Relaxed structures from a DFT study of these cases:
- an O vacancy with added 2 H near the interface of amorphous HfO2 on amorphous In2O3
- an O vacancy near the interface of amorphous HfO2 on amorphous In2O3

They can include metastable forms and reference structures, such as a clean host or a free molecule. Learned potentials proposed many of the starting structures, and made any amorphous part.

A periodic cell (H2Hf40In52O157, charge +2), relaxed in r2SCAN:
251
Lattice="11 0 0 0 11 0 0 0 26.2338" pbc="T T T"
O 7.771 3.687 0.006
O 10.853 9.507 0.009
Hf 7.683 8.144 0.242
O 9.505 7.154 0.264
O 5.78 9.428 0.297
O 10.985 4.583 0.434
Hf 5.689 5.422 0.37
In 1.833 5.68 0.533
O 3.963 6.376 0.494
In 9.793 0.243 0.64
O 1.036 0.848 0.563
O 7.699 0.897 0.744
O 2.71 3.679 0.986
O 2.746 9.707 1.086
In 5.71 0.311 1.427
In 0.753 2.912 1.427
In 4.181 8.245 1.353
O 3.769 1.271 1.605
O 6.618 7.055 1.635
O 8.66 9.36 1.663
O 9.895 1.983 1.908
In 10.755 8.309 1.886
O 1.591 7.25 2.036
In 7.915 2.847 2.08
O 5.604 4.552 2.147
In 2.119 0.151 2.466
O 6.102 1.976 2.675
In 4.2 3.036 2.728
O 1.031 4.752 2.915
O 8.252 4.659 3.15
O 0.22 10.153 3.066
O 1.369 1.946 3.295
O 4.294 7.472 3.341
O 5.662 10.152 3.272
In 7.531 9.166 3.357
In 6.484 5.928 3.483
In 10.17 5.322 3.63
O 10.058 7.444 3.729
In 2.389 6.401 3.768
In 10.302 1.407 3.938
O 8.267 1.939 4.106
O 3.52 4.483 4.189
O 7.179 7.563 4.521
O 2.708 10.52 4.497
In 6.365 0.903 4.595
O 4.355 1.961 4.669
In 1.598 3.578 4.678
O 10.451 3.403 4.797
In 4.279 9.006 4.825
In 0.825 9.535 5.024
O 7.947 10.388 4.969
O 2.283 7.999 5.261
In 8.284 3.589 5.448
O 6.412 4.988 5.428
O 1.301 5.561 5.571
O 10.774 0.429 5.701
O 9.245 5.478 5.689
In 8.977 7.505 5.661
In 4.82 3.663 5.833
In 3.237 0.813 6.141
O 6.715 2.373 6.225
O 5.139 10.644 6.172
O 1.879 2.515 6.458
O 10.416 8.843 6.482
O 4.655 7.861 6.615
In 9.06 10.522 6.675
In 10.788 4.875 6.986
In 2.653 6.682 6.978
In 6.034 6.286 7.156
O 7.6 7.839 7.225
O 4.197 5.139 7.258
O 9.703 3.039 7.449
In 0.38 1.535 7.546
O 4.254 2.262 7.488
O 1.936 10.822 7.627
In 6.059 1.308 7.873
In 5.784 9.273 7.852
O 1.588 4.958 8.132
O 7.47 10.718 8.072
O 10.142 6.415 8.284
O 10.202 0.032 8.419
In 2.994 3.55 8.515
O 7.327 5.099 8.583
O 1.792 7.639 8.621
In 0.451 9.213 8.581
O 4.786 10.876 9.024
In 8.334 7.08 9.071
O 5.89 7.587 9.123
In 8.762 3.431 9.324
O 1.579 2.084 9.386
In 2.744 0.257 9.597
O 6.7 2.306 9.613
In 0.728 6.016 9.694
O 9.628 8.788 9.703
O 10.476 4.333 10.033
In 8.706 10.744 9.993
O 4.104 4.086 10.166
In 6.096 4.404 10.151
O 1.428 9.906 10.484
O 9.416 1.733 10.628
O 6.823 9.965 10.826
In 5.691 0.731 10.864
In 0.43 2.825 11.071
O 7.957 7.193 11.17
In 5.852 7.956 11.155
O 7.883 4.194 11.275
O 3.704 0.939 11.365
O 1.719 4.675 11.488
O 0.524 7.105 11.454
O 5.765 5.795 11.742
In 9.713 8.203 11.78
In 3.695 5.231 11.928
O 3.755 7.429 11.886
In 2.014 8.577 11.96
O 9.12 10.242 12.124
In 8.375 2.531 12.381
O 6.785 1.18 12.555
O 1.058 1.563 12.755
In 7.678 5.729 12.792
O 10.287 3.607 12.854
In 0.251 5.431 12.882
In 3.148 2.005 13.039
O 5.942 8.74 13.144
O 4.502 3.515 13.155
O 0.206 8.965 13.31
In 7.318 10.294 13.312
In 10.643 10.975 13.306
O 9.493 6.725 13.377
O 3.077 9.087 13.74
O 9.336 1.558 14.015
O 7.293 3.745 14.136
O 3.905 5.833 14.099
O 1.594 3.941 14.24
Hf 4.506 7.782 14.233
O 6.5 6.281 14.518
Hf 0.19 2.62 14.642
O 3.764 0.828 14.658
O 0.782 6.42 14.653
Hf 5.364 4.384 14.787
O 8.739 9.29 14.881
Hf 10.431 7.927 15.024
O 0.589 0.491 15.146
O 6.999 0.53 15.231
In 2.296 10.312 15.195
Hf 8.043 2.375 15.55
Hf 2.367 5.473 15.518
O 9.764 3.734 15.629
O 5.729 8.392 15.833
O 1.016 8.758 15.91
O 3.603 3.849 15.962
O 3.243 7.28 16.115
Hf 5.013 0.958 16.194
O 5.958 2.748 16.216
O 9.152 6.59 16.188
H 5.573 9.157 16.439
Hf 7.116 6.96 16.458
H 3.486 9.796 16.496
O 9.231 1.089 16.588
O 0.937 2.421 16.605
Hf 8.182 10.324 16.607
O 5.688 5.44 16.687
Hf 9.405 4.83 17.258
O 1.656 5.065 17.338
O 10.064 9.819 17.29
O 5.942 10.503 17.266
O 8.034 3.371 17.434
Hf 0.094 0.73 17.504
Hf 2.243 8.345 17.523
O 3.623 1.217 17.583
O 7.752 8.534 17.626
Hf 2.549 3.157 17.665
Hf 6.246 4.119 18.025
O 0.482 7.383 18.08
O 1.502 10.31 18.05
O 7.631 5.758 18.21
O 4.426 3.454 18.568
O 10.558 4.468 18.789
O 8.117 10.764 18.761
Hf 10.045 8.619 18.932
O 1.5 1.716 18.975
O 10.084 1.565 19.095
O 3.389 9.161 19.118
Hf 6.418 9.778 19.108
O 2.942 6.629 19.204
O 5.83 7.886 19.342
Hf 2.922 0.204 19.383
Hf 1.109 5.827 19.373
O 2.139 3.983 19.625
O 8.945 7.32 19.916
O 4.983 10.972 19.865
O 6.12 4.549 20.082
Hf 0.207 2.954 20.154
Hf 7.096 6.478 20.253
O 10.352 9.993 20.311
Hf 8.85 0.676 20.447
Hf 4.096 3.656 20.55
Hf 3.962 7.714 20.452
O 0.397 7.559 20.556
O 7.156 1.891 20.655
O 3.587 1.751 20.865
O 7.108 10.256 21.083
O 0.254 4.971 21.163
O 1.891 10.772 21.185
O 8.43 5.184 21.267
O 9.545 2.544 21.359
O 5.402 6.736 21.465
Hf 5.622 0.834 21.612
Hf 0.794 9.174 21.77
Hf 7.437 3.567 21.872
O 3.19 4.807 21.915
Hf 9.845 6.587 21.866
O 1.06 2.52 21.983
O 7.753 7.601 22.043
O 2.707 8.115 21.96
O 5.346 2.908 22.18
O 9.24 0.191 22.411
O 9.96 8.572 22.656
O 4.218 10.932 22.727
Hf 2.453 1.11 22.809
Hf 8.009 9.602 22.902
Hf 1.295 4.48 22.999
O 0.67 6.528 23.116
O 6.409 4.878 23.157
Hf 10.191 1.83 23.308
Hf 6.371 6.89 23.39
O 6.737 0.396 23.535
O 8.177 2.859 23.561
Hf 4.396 4.454 23.616
O 6.113 8.912 23.636
O 0.773 0.623 23.785
O 2.963 2.875 23.78
O 1.121 9.077 23.823
O 9.269 6.292 23.907
O 4.463 6.509 23.888
O 10.744 3.708 24
Hf 2.556 7.353 23.97
O 2.466 5.257 24.486
Hf 4.978 10.337 24.559
Hf 10.434 7.91 24.705
O 3.105 0.492 24.848
O 8.542 9.036 24.815
O 3.471 8.95 24.907
O 9.331 1.192 25.05
Hf 7.391 1.822 25.134
In 9.398 4.784 25.369
O 6.853 6.598 25.374
O 5.001 3.887 25.469
O 5.459 1.126 25.625
O 1.24 7.35 25.586
Hf 1.741 10.159 25.555
In 3.55 2.272 25.883

A periodic cell (H2Hf40In52O157, charge +2), relaxed in r2SCAN:
251
Lattice="11 0 0 0 11 0 0 0 26.2338" pbc="T T T"
O 10.864 9.498 0.033
Hf 7.692 8.156 0.241
Hf 5.58 5.482 0.35
O 9.498 7.146 0.271
O 5.822 9.47 0.263
O 10.982 4.577 0.44
O 3.885 6.451 0.531
In 9.813 0.246 0.631
O 1.059 0.831 0.576
In 1.794 5.704 0.618
O 7.718 0.885 0.738
O 2.716 3.688 0.997
O 2.789 9.678 1.136
In 5.724 0.343 1.403
In 0.763 2.908 1.428
In 4.311 8.287 1.432
O 3.775 1.275 1.599
O 6.501 7.178 1.66
O 8.659 9.344 1.682
O 9.906 1.984 1.895
In 10.714 8.335 1.926
In 7.93 2.86 2.058
O 5.576 4.601 2.119
O 1.507 7.262 2.107
In 2.131 0.15 2.477
O 6.1 2.013 2.652
In 4.188 3.059 2.713
O 1.025 4.758 2.913
O 8.242 4.692 3.103
O 0.201 10.187 3.09
O 5.629 10.144 3.224
O 1.376 1.95 3.3
O 4.26 7.47 3.401
In 7.492 9.154 3.355
In 6.473 5.934 3.476
In 10.157 5.328 3.628
In 2.361 6.424 3.809
O 10.013 7.448 3.754
In 10.297 1.399 3.92
O 8.261 1.951 4.084
O 3.505 4.49 4.193
O 7.15 7.561 4.537
O 2.689 10.528 4.506
In 6.35 0.919 4.563
O 4.345 1.966 4.65
In 1.581 3.587 4.68
O 10.436 3.402 4.769
In 4.244 9.015 4.854
O 7.91 10.401 4.952
In 0.804 9.56 5.051
O 2.244 8.02 5.31
O 6.407 4.987 5.421
In 8.291 3.575 5.461
O 1.286 5.563 5.59
O 10.741 0.447 5.706
O 9.236 5.471 5.698
In 8.955 7.499 5.671
In 4.807 3.673 5.819
In 3.218 0.832 6.131
O 6.702 2.371 6.203
O 5.121 10.65 6.154
O 1.853 2.536 6.472
O 10.381 8.858 6.491
O 4.63 7.863 6.623
In 9.025 10.535 6.661
In 10.771 4.891 7.018
In 2.633 6.695 7.016
In 6.017 6.288 7.145
O 7.581 7.84 7.234
O 4.18 5.14 7.26
O 9.668 3.047 7.434
In 0.348 1.54 7.548
O 4.237 2.272 7.466
O 1.904 10.833 7.603
In 6.034 1.302 7.837
In 5.766 9.276 7.843
O 7.443 10.721 8.06
O 1.57 4.987 8.161
O 10.145 6.463 8.284
O 10.168 0.037 8.416
In 2.956 3.545 8.489
O 7.303 5.104 8.585
In 0.392 9.195 8.587
O 1.776 7.658 8.665
O 4.751 10.878 8.987
In 8.326 7.081 9.075
O 5.835 7.578 9.095
In 8.71 3.417 9.319
O 1.541 2.093 9.388
In 2.7 0.251 9.569
O 6.67 2.314 9.575
In 0.698 6.03 9.737
O 9.594 8.791 9.73
O 10.424 4.343 9.982
In 8.69 10.754 9.992
In 6.04 4.401 10.129
O 4.048 4.042 10.169
O 1.361 9.936 10.479
O 9.381 1.755 10.642
In 5.671 0.725 10.811
O 6.8 9.961 10.789
In 0.386 2.877 11.07
In 5.807 7.946 11.105
O 7.916 7.198 11.157
O 3.684 0.875 11.334
O 7.818 4.186 11.283
O 1.634 4.724 11.502
O 0.458 7.131 11.493
O 5.698 5.804 11.693
In 9.645 8.226 11.836
In 3.632 5.221 11.911
O 3.67 7.423 11.887
In 1.936 8.605 11.949
O 9.085 10.285 12.111
In 8.321 2.538 12.405
O 6.729 1.182 12.518
O 1.049 1.611 12.754
In 7.631 5.743 12.757
O 10.242 3.643 12.86
In 3.166 1.963 12.98
In 0.194 5.5 12.98
O 4.46 3.513 13.114
O 5.888 8.711 13.063
In 10.618 0.013 13.289
In 7.244 10.286 13.264
O 9.422 6.734 13.404
O 0.126 9.001 13.357
O 3.041 9.158 13.677
O 9.314 1.566 14.033
O 3.823 5.81 14.077
Hf 4.418 7.771 14.106
O 7.248 3.668 14.18
O 1.509 4.052 14.254
O 6.404 6.236 14.443
O 3.785 0.879 14.649
Hf 0.159 2.675 14.61
Hf 5.308 4.344 14.772
O 0.673 6.463 14.824
O 8.558 9.237 14.762
In 2.319 10.416 15.124
O 6.962 0.484 15.188
O 0.575 0.57 15.151
Hf 10.344 8.036 15.166
Hf 2.335 5.51 15.542
Hf 8.023 2.317 15.586
O 9.718 3.684 15.673
O 5.648 8.463 15.657
O 1.079 8.883 15.822
O 3.564 3.837 15.938
O 3.247 7.325 16.077
Hf 5.033 0.929 16.234
O 5.931 2.722 16.237
O 9.044 6.537 16.173
Hf 7.032 6.918 16.363
H 5.19 8.834 16.421
H 3.534 9.903 16.484
Hf 8.109 10.19 16.541
O 9.208 0.918 16.625
O 0.929 2.508 16.607
O 5.655 5.405 16.661
O 9.878 9.175 16.967
Hf 9.353 4.829 17.287
O 1.779 5.11 17.419
Hf 2.182 8.428 17.415
Hf 0.118 0.87 17.463
O 8.021 3.319 17.472
O 7.352 8.501 17.512
O 6.164 10.798 17.46
O 3.605 1.186 17.604
Hf 2.575 3.169 17.685
Hf 6.241 4.104 18.026
O 1.315 10.326 18.041
O 0.599 7.404 18.118
O 7.586 5.742 18.205
O 4.426 3.454 18.562
O 10.589 4.503 18.77
O 8.486 10.33 18.812
O 1.486 1.71 18.962
Hf 10.109 8.704 18.974
O 10.057 1.603 19.062
O 3.205 9.08 19.115
Hf 6.531 9.72 19.123
Hf 2.901 0.16 19.395
Hf 1.19 5.839 19.41
O 5.8 7.91 19.427
O 3.1 6.392 19.523
O 2.132 3.93 19.657
O 8.942 7.394 19.832
O 4.94 10.751 19.931
O 6.126 4.538 20.086
Hf 0.21 2.975 20.152
Hf 7.106 6.479 20.249
O 10.489 10.047 20.396
Hf 8.916 0.62 20.455
Hf 4.101 3.672 20.547
Hf 3.996 7.743 20.531
O 7.184 1.839 20.59
O 0.407 7.56 20.595
O 3.649 1.722 20.791
O 7.182 10.27 21.055
O 0.27 4.975 21.174
O 8.448 5.188 21.236
O 1.958 10.756 21.213
O 9.561 2.529 21.35
O 5.438 6.713 21.52
Hf 5.626 0.802 21.566
Hf 7.458 3.536 21.825
Hf 0.843 9.165 21.827
Hf 9.863 6.595 21.876
O 1.081 2.518 21.984
O 3.195 4.753 21.966
O 7.793 7.599 22.021
O 5.371 2.882 22.147
O 2.735 8.102 22.054
O 9.249 0.192 22.415
O 9.985 8.575 22.682
O 4.241 10.955 22.742
Hf 2.467 1.103 22.826
Hf 8.02 9.6 22.914
Hf 1.307 4.483 23.019
O 6.449 4.835 23.157
O 0.65 6.514 23.166
Hf 10.212 1.828 23.3
Hf 6.448 6.844 23.407
O 6.757 0.354 23.519
O 8.181 2.815 23.517
Hf 4.428 4.43 23.618
O 6.133 8.874 23.624
O 0.784 0.6 23.758
O 2.994 2.848 23.811
O 9.227 6.297 23.901
O 1.143 9.055 23.88
O 10.744 3.702 24.005
O 4.536 6.466 23.973
Hf 2.601 7.329 24.038
O 2.486 5.245 24.496
Hf 5.006 10.328 24.552
Hf 10.452 7.9 24.725
O 8.552 9.037 24.825
O 3.11 0.459 24.87
O 3.513 8.933 24.933
O 9.356 1.174 25.037
Hf 7.419 1.811 25.118
In 9.4 4.786 25.369
O 6.875 6.573 25.423
O 4.993 3.897 25.495
O 5.475 1.142 25.596
O 1.25 7.343 25.623
Hf 1.785 10.113 25.61
In 3.55 2.262 25.885
O 7.825 3.63 26.208

A periodic cell (H2Hf40In52O157, charge +2), relaxed in r2SCAN:
251
Lattice="11 0 0 0 11 0 0 0 26.2338" pbc="T T T"
O 10.851 9.493 0.026
Hf 7.681 8.143 0.24
Hf 5.598 5.46 0.345
O 9.488 7.133 0.267
O 5.802 9.451 0.27
O 10.959 4.574 0.458
O 3.892 6.418 0.514
In 9.79 0.232 0.635
O 1.046 0.831 0.568
In 1.791 5.686 0.618
O 7.702 0.88 0.738
O 2.707 3.677 0.987
O 2.767 9.69 1.119
In 5.714 0.328 1.405
In 0.755 2.892 1.408
In 4.258 8.27 1.387
O 3.774 1.273 1.596
O 6.52 7.138 1.641
O 8.661 9.344 1.666
O 9.898 1.975 1.891
In 10.736 8.331 1.908
In 7.924 2.857 2.055
O 5.59 4.582 2.116
O 1.545 7.273 2.087
In 2.129 0.154 2.469
O 6.103 2 2.65
In 4.196 3.054 2.707
O 1.047 4.769 2.899
O 8.246 4.684 3.113
O 0.21 10.181 3.079
O 5.64 10.151 3.237
O 1.375 1.954 3.285
In 7.506 9.17 3.345
O 4.281 7.473 3.365
In 6.471 5.945 3.462
In 10.171 5.321 3.597
O 10.046 7.437 3.726
In 2.383 6.427 3.795
In 10.303 1.406 3.918
O 8.272 1.962 4.08
O 3.525 4.498 4.176
O 7.182 7.566 4.515
O 2.709 10.54 4.495
In 6.366 0.927 4.562
O 4.353 1.979 4.646
In 1.605 3.587 4.66
O 10.457 3.413 4.76
In 4.269 9.028 4.815
O 7.949 10.416 4.926
In 0.833 9.563 5.033
O 2.274 8.024 5.287
In 8.296 3.607 5.426
O 6.42 5.008 5.405
O 1.329 5.563 5.578
In 8.994 7.507 5.636
O 10.778 0.456 5.694
O 9.264 5.479 5.684
In 4.822 3.689 5.808
In 3.243 0.838 6.127
O 5.151 10.675 6.133
O 6.716 2.405 6.184
O 1.878 2.54 6.456
O 10.418 8.86 6.468
O 4.672 7.884 6.573
In 9.067 10.536 6.637
In 10.815 4.882 6.982
In 2.672 6.703 6.996
In 6.05 6.31 7.123
O 4.213 5.157 7.25
O 7.634 7.857 7.209
O 9.718 3.053 7.437
In 0.382 1.551 7.543
O 4.263 2.286 7.458
O 1.937 10.838 7.608
In 6.069 1.327 7.82
In 5.808 9.301 7.8
O 7.481 10.75 8.007
O 1.603 4.982 8.151
O 10.217 6.456 8.245
O 10.213 0.037 8.397
In 2.994 3.554 8.489
O 7.349 5.115 8.567
O 1.825 7.663 8.645
In 0.457 9.21 8.572
In 8.412 7.076 9.018
O 5.837 7.571 9.012
O 4.777 10.894 8.958
In 8.753 3.431 9.309
O 1.579 2.1 9.389
In 2.736 0.257 9.576
O 6.701 2.332 9.558
In 0.745 6.036 9.72
O 9.662 8.79 9.702
O 10.448 4.375 10.017
In 8.745 10.758 9.956
In 6.078 4.424 10.109
O 4.089 4.074 10.16
O 1.414 9.93 10.496
O 9.422 1.763 10.621
O 6.859 9.967 10.655
In 5.717 0.716 10.775
In 5.911 7.965 10.993
In 0.418 2.882 11.066
O 7.99 7.178 11.088
O 3.738 0.87 11.338
O 7.84 4.179 11.269
O 1.675 4.717 11.516
O 0.522 7.126 11.486
O 5.742 5.837 11.7
O 3.751 7.437 11.75
In 9.71 8.223 11.805
In 3.664 5.243 11.899
In 2.011 8.588 11.961
O 9.153 10.278 12.079
In 8.365 2.536 12.394
O 6.779 1.174 12.473
O 1.074 1.609 12.743
In 7.698 5.743 12.709
O 10.257 3.634 12.864
In 3.189 1.93 12.996
In 0.225 5.489 12.971
O 6.123 8.721 12.954
O 4.423 3.539 13.114
In 7.37 10.35 13.285
In 10.693 10.992 13.27
O 9.462 6.745 13.377
O 0.185 8.981 13.367
O 3.156 9.04 13.706
Hf 4.699 7.747 13.909
O 9.332 1.526 14.023
O 7.238 3.605 14.161
O 3.841 5.872 14.169
O 1.506 4.015 14.267
O 6.472 6.169 14.377
O 3.803 0.813 14.642
Hf 0.158 2.636 14.622
Hf 5.318 4.319 14.763
O 0.69 6.438 14.819
O 8.581 9.239 14.768
O 0.632 0.51 15.14
In 2.369 10.294 15.132
O 6.965 0.461 15.176
Hf 10.347 8.008 15.18
Hf 8.013 2.31 15.58
Hf 2.317 5.442 15.555
O 9.711 3.675 15.665
O 5.375 8.139 15.709
O 3.539 3.795 15.941
O 1.117 8.781 15.861
O 5.911 2.699 16.225
O 9.026 6.56 16.165
Hf 5.016 0.903 16.256
Hf 6.936 6.938 16.331
H 4.147 7.468 16.362
Hf 8.121 10.196 16.549
O 9.212 0.931 16.622
O 0.903 2.461 16.607
O 5.631 5.368 16.623
O 3.23 7.108 16.576
H 3.464 9.838 16.57
O 9.901 9.213 16.971
Hf 9.328 4.847 17.265
O 7.999 3.327 17.449
O 1.665 5.024 17.403
Hf 0.091 0.84 17.471
O 7.32 8.53 17.462
O 6.219 10.88 17.486
O 3.574 1.156 17.612
Hf 2.069 8.454 17.582
Hf 2.541 3.138 17.695
Hf 6.218 4.091 18.015
O 0.496 7.358 18.134
O 1.237 10.299 18.143
O 7.535 5.745 18.193
O 4.397 3.443 18.561
O 10.513 4.477 18.791
O 8.472 10.305 18.824
O 1.46 1.701 18.969
Hf 10.046 8.71 18.99
O 10.035 1.572 19.073
Hf 6.497 9.715 19.101
O 3.157 9.101 19.225
Hf 2.882 0.174 19.439
Hf 1.125 5.8 19.412
O 5.764 7.904 19.425
O 3.015 6.41 19.517
O 2.102 3.917 19.665
O 8.895 7.383 19.827
O 4.932 10.78 19.912
O 6.101 4.518 20.077
Hf 0.173 2.956 20.157
Hf 7.075 6.464 20.231
O 10.443 10.028 20.43
Hf 8.888 0.604 20.471
Hf 4.079 3.662 20.548
Hf 3.965 7.705 20.549
O 7.165 1.831 20.598
O 0.367 7.544 20.603
O 3.611 1.716 20.811
O 7.157 10.257 21.048
O 0.235 4.957 21.183
O 8.415 5.182 21.236
O 1.911 10.761 21.242
O 9.534 2.515 21.358
O 5.419 6.678 21.514
Hf 5.612 0.79 21.569
Hf 7.436 3.528 21.828
Hf 0.816 9.146 21.83
Hf 9.832 6.584 21.881
O 1.048 2.504 21.997
O 3.174 4.749 21.96
O 7.77 7.594 22.021
O 5.349 2.873 22.143
O 2.712 8.088 22.066
O 9.224 0.186 22.433
O 9.963 8.562 22.69
O 4.22 10.938 22.736
Hf 2.446 1.096 22.837
Hf 7.998 9.585 22.915
Hf 1.285 4.473 23.023
O 6.428 4.821 23.165
O 0.629 6.503 23.169
Hf 10.193 1.821 23.311
Hf 6.429 6.832 23.399
O 6.734 0.346 23.516
O 8.165 2.81 23.521
Hf 4.407 4.426 23.617
O 6.111 8.863 23.623
O 0.77 0.601 23.797
O 2.973 2.847 23.809
O 9.208 6.285 23.901
O 1.122 9.047 23.882
O 10.726 3.695 24.018
O 4.513 6.462 23.96
Hf 2.58 7.319 24.045
O 2.47 5.235 24.497
Hf 4.989 10.319 24.548
Hf 10.435 7.888 24.724
O 8.535 9.029 24.824
O 3.106 0.459 24.864
O 3.49 8.926 24.94
O 9.336 1.175 25.048
Hf 7.399 1.808 25.12
In 9.386 4.786 25.377
O 6.867 6.566 25.407
O 4.989 3.88 25.487
O 5.464 1.126 25.597
O 1.227 7.32 25.625
Hf 1.758 10.131 25.592
In 3.547 2.257 25.881
O 7.8 3.636 26.213

A periodic cell (H2Hf40In52O157, charge +4), relaxed in r2SCAN:
251
Lattice="11 0 0 0 11 0 0 0 26.2338" pbc="T T T"
Hf 7.678 8.144 0.239
Hf 5.647 5.424 0.337
O 9.492 7.184 0.288
O 5.761 9.446 0.28
O 10.944 4.564 0.401
In 1.797 5.654 0.512
O 3.921 6.368 0.484
O 0.996 0.839 0.565
In 9.765 0.245 0.654
O 7.666 0.912 0.74
O 2.672 3.666 0.975
O 2.722 9.694 1.098
In 4.185 8.243 1.319
In 5.674 0.324 1.414
In 0.707 2.899 1.409
O 3.735 1.273 1.594
O 6.535 7.091 1.594
O 8.628 9.397 1.643
O 9.847 1.993 1.932
In 10.74 8.316 1.862
O 1.553 7.222 2.007
In 7.865 2.866 2.057
O 5.59 4.555 2.115
In 2.083 0.155 2.465
O 6.07 1.979 2.678
In 4.183 3.045 2.699
O 0.953 4.721 2.889
O 0.193 10.145 3.043
O 8.175 4.685 3.174
O 1.301 1.941 3.299
O 4.302 7.452 3.332
In 7.491 9.253 3.329
O 5.602 10.183 3.276
In 6.309 6.029 3.45
In 10.115 5.355 3.578
In 2.369 6.404 3.716
O 10.032 7.463 3.699
In 10.245 1.468 3.98
O 8.215 1.998 4.118
O 3.494 4.503 4.136
O 7.119 7.631 4.46
O 2.663 10.56 4.516
In 6.322 0.946 4.628
In 1.592 3.576 4.625
O 4.321 1.996 4.674
In 4.244 9.045 4.792
O 10.415 3.458 4.904
In 0.774 9.547 4.994
O 7.915 10.443 4.964
O 2.257 8.027 5.183
In 8.116 3.737 5.305
O 6.314 5.072 5.393
O 1.304 5.587 5.505
In 8.905 7.569 5.573
O 10.741 0.462 5.723
O 9.186 5.546 5.675
In 4.765 3.692 5.834
In 3.214 0.854 6.155
O 5.094 10.681 6.169
O 6.677 2.453 6.264
O 1.865 2.57 6.447
O 10.362 8.857 6.466
O 4.596 7.917 6.617
In 9.021 10.556 6.68
In 10.789 4.814 6.804
In 2.627 6.719 6.878
O 4.127 5.19 7.205
In 5.967 6.345 7.15
O 7.548 7.909 7.156
O 4.223 2.307 7.527
In 0.371 1.593 7.565
O 9.859 3.125 7.709
O 1.928 10.904 7.681
In 5.71 9.38 7.83
In 6.061 1.434 7.986
O 1.499 5.002 8.094
O 7.439 10.793 8.091
O 10.172 0.086 8.429
O 9.842 6.01 8.446
O 1.66 7.705 8.438
In 2.952 3.635 8.505
In 0.502 9.392 8.543
O 7.213 5.182 8.595
In 8.212 7.247 9.028
O 5.913 7.725 9.124
O 4.768 10.927 9.106
O 1.577 2.137 9.411
In 9.033 4.081 9.367
In 0.648 6.204 9.521
O 9.696 8.764 9.618
In 2.769 0.35 9.669
O 6.494 2.281 9.832
In 8.691 10.824 9.983
O 4.077 4.384 10.054
In 6.099 4.352 10.168
O 10.714 4.579 10.539
O 1.49 9.914 10.486
O 9.412 1.789 10.667
O 6.842 10.046 10.895
In 5.616 0.76 11.034
In 0.353 2.656 11.082
O 7.997 7.274 11.153
In 5.897 8.026 11.164
O 7.955 4.246 11.253
O 0.738 7.062 11.411
O 3.627 1.006 11.544
O 5.827 5.848 11.713
In 9.852 8.172 11.666
O 2.015 4.199 11.84
In 3.779 5.337 11.913
O 3.824 7.508 11.968
In 2.092 8.647 12.011
O 9.193 10.175 12.044
In 8.345 2.537 12.392
In 0.291 5.291 12.648
O 6.777 1.138 12.739
O 0.989 1.48 12.774
In 7.706 5.778 12.758
In 2.917 2.479 12.901
O 10.285 3.527 12.971
O 4.667 3.516 13.145
O 9.573 6.679 13.24
O 5.996 8.757 13.171
O 0.315 8.95 13.274
In 7.435 10.239 13.274
In 10.614 10.936 13.299
H 4.07 0.117 13.95
O 3.196 9.174 13.87
O 9.259 1.475 14.024
O 3.962 5.827 14.114
O 7.362 3.727 14.164
Hf 4.603 7.761 14.275
O 1.696 3.727 14.363
O 0.858 6.265 14.458
O 6.562 6.294 14.509
O 3.789 0.657 14.713
Hf 0.146 2.55 14.68
Hf 5.441 4.358 14.792
O 8.896 9.28 14.841
Hf 10.448 7.723 14.874
O 0.52 0.448 15.154
In 2.082 10.171 15.249
O 7.051 0.466 15.522
Hf 2.406 5.406 15.461
Hf 8.074 2.358 15.599
O 9.784 3.716 15.673
O 5.813 8.393 15.841
O 0.954 8.515 15.911
O 3.681 3.835 15.955
O 9.18 6.563 16.139
O 3.302 7.326 16.12
Hf 5.103 0.934 16.281
O 6.019 2.759 16.251
Hf 7.153 6.959 16.468
H 5.586 9.16 16.48
O 9.415 1.121 16.558
O 1.004 2.405 16.621
Hf 8.457 10.312 16.617
O 5.749 5.455 16.68
Hf 9.431 4.811 17.287
O 1.729 5.089 17.308
O 5.458 10.293 17.338
O 1.968 10.338 17.433
Hf 0.22 0.727 17.494
O 8.081 3.344 17.494
O 10.246 9.858 17.459
O 3.757 1.331 17.646
Hf 2.197 8.154 17.552
O 7.858 8.582 17.645
Hf 2.608 3.161 17.653
Hf 6.291 4.137 18.038
O 0.455 7.26 18.114
O 7.678 5.765 18.214
O 4.441 3.584 18.566
O 7.933 10.976 18.58
O 10.612 4.408 18.777
O 1.54 1.573 18.964
Hf 10.06 8.497 18.992
Hf 6.431 9.729 19.042
O 10.127 1.498 19.077
O 2.952 6.574 19.215
O 3.091 9.09 19.199
O 5.809 7.831 19.277
Hf 3.01 0.152 19.354
Hf 1.131 5.744 19.429
O 2.136 3.891 19.611
O 8.912 7.282 19.962
O 4.943 10.72 19.976
Hf 0.219 2.876 20.144
O 6.153 4.528 20.109
Hf 7.072 6.458 20.298
O 10.354 9.948 20.271
Hf 8.815 0.668 20.384
Hf 4.127 3.622 20.549
Hf 3.948 7.704 20.462
O 7.121 1.862 20.636
O 0.385 7.517 20.56
O 3.672 1.689 20.773
O 7.192 10.205 20.989
O 0.257 4.91 21.165
O 1.901 10.753 21.154
O 9.527 2.502 21.319
O 8.439 5.149 21.273
O 5.389 6.757 21.475
Hf 5.635 0.778 21.625
Hf 0.808 9.154 21.769
Hf 7.428 3.541 21.863
O 3.194 4.776 21.889
Hf 9.844 6.541 21.897
O 1.068 2.466 21.957
O 2.693 8.072 21.968
O 7.748 7.558 22.067
O 5.338 2.869 22.193
O 9.23 0.164 22.352
O 9.961 8.545 22.646
O 4.196 10.926 22.735
Hf 2.435 1.069 22.803
Hf 8.014 9.574 22.869
Hf 1.301 4.428 22.997
O 6.395 4.871 23.125
O 0.672 6.478 23.106
Hf 10.168 1.773 23.287
Hf 6.355 6.884 23.416
O 6.729 0.376 23.478
O 8.18 2.85 23.557
Hf 4.391 4.424 23.604
O 6.09 8.909 23.593
O 0.755 0.574 23.762
O 2.94 2.85 23.753
O 1.119 9.046 23.816
O 9.273 6.266 23.923
O 4.454 6.476 23.904
O 10.743 3.649 23.971
Hf 2.539 7.317 23.978
O 2.458 5.222 24.481
Hf 4.954 10.309 24.556
Hf 10.416 7.899 24.71
O 8.511 9.007 24.787
O 3.074 0.471 24.852
O 3.459 8.923 24.918
O 9.302 1.139 25.026
Hf 7.37 1.801 25.12
In 9.376 4.703 25.312
O 6.859 6.578 25.373
O 4.978 3.865 25.458
O 5.438 1.112 25.59
O 1.216 7.332 25.58
Hf 1.723 10.133 25.561
In 3.517 2.26 25.867
O 7.75 3.658 26.216
O 10.828 9.509 26.22
